Relaxed structures: Pd2NiTe6

In Pd2NiTe6, a fraction x of the Pd atoms was replaced by Pt. Every composition used one cell of 9 atoms with 2 of these sites, and the atoms and the lattice relaxed.

Pd2NiTe6 (P-31m), relaxed in r2SCAN (VASP):
{"group": "P-31m", "cell": {"a": 6.938, "c": 5.285}, "sites": [["Ni", "1a", 0, 0, 0], ["Pd", "2c", "1/3", "2/3", 0], ["Te", "6k", 0, 0.3201, 0.2539]]}

Pd2NiTe6 (P-31m), relaxed in PBEsol (Quantum ESPRESSO):
{"group": "P-31m", "cell": {"a": 6.912, "c": 5.083}, "sites": [["Ni", "1a", 0, 0, 0], ["Pd", "2c", "1/3", "2/3", 0], ["Te", "6k", 0, 0.3205, 0.2635]]}

Pd2NiTe6 (P-31m), relaxed in BEEF-vdW (VASP):
{"group": "P-31m", "cell": {"a": 7.045, "c": 5.336}, "sites": [["Ni", "1a", 0, 0, 0], ["Pd", "2c", "1/3", "2/3", 0], ["Te", "6k", 0, 0.3192, 0.2536]]}

Pd2NiTe6 (P-31m), relaxed in AM05 (SIESTA):
{"group": "P-31m", "cell": {"a": 6.889, "c": 5.189}, "sites": [["Ni", "1a", 0, 0, 0], ["Pd", "2c", "1/3", "2/3", 0], ["Te", "6k", 0, 0.3188, 0.2597]]}

PdPtNiTe6 (P312), relaxed in BEEF-vdW (VASP):
{"group": "P312", "cell": {"a": 7.028, "c": 5.412}, "sites": [["Ni", "1a", 0, 0, 0], ["Pd", "1e", "2/3", "1/3", 0], ["Pt", "1c", "1/3", "2/3", 0], ["Te", "6l", 0.0025, 0.3229, 0.2503]]}

PdPtNiTe6 (P312), relaxed in AM05 (SIESTA):
{"group": "P312", "cell": {"a": 6.88, "c": 5.235}, "sites": [["Ni", "1a", 0, 0, 0], ["Pd", "1e", "2/3", "1/3", 0], ["Pt", "1c", "1/3", "2/3", 0], ["Te", "6l", 0.0015, 0.3211, 0.2583]]}

Pt2NiTe6 (P-31m), relaxed in PBEsol (Quantum ESPRESSO):
{"group": "P-31m", "cell": {"a": 6.909, "c": 5.132}, "sites": [["Ni", "1a", 0, 0, 0], ["Pt", "2c", "1/3", "2/3", 0], ["Te", "6k", 0, 0.3236, 0.2608]]}

Pt2NiTe6 (P-31m), relaxed in BEEF-vdW (VASP):
{"group": "P-31m", "cell": {"a": 7.009, "c": 5.497}, "sites": [["Ni", "1a", 0, 0, 0], ["Pt", "2c", "1/3", "2/3", 0], ["Te", "6k", 0, 0.3241, 0.2469]]}

Pt2NiTe6 (P-31m), relaxed in AM05 (SIESTA):
{"group": "P-31m", "cell": {"a": 6.874, "c": 5.296}, "sites": [["Ni", "1a", 0, 0, 0], ["Pt", "2c", "1/3", "2/3", 0], ["Te", "6k", 0, 0.3221, 0.2557]]}
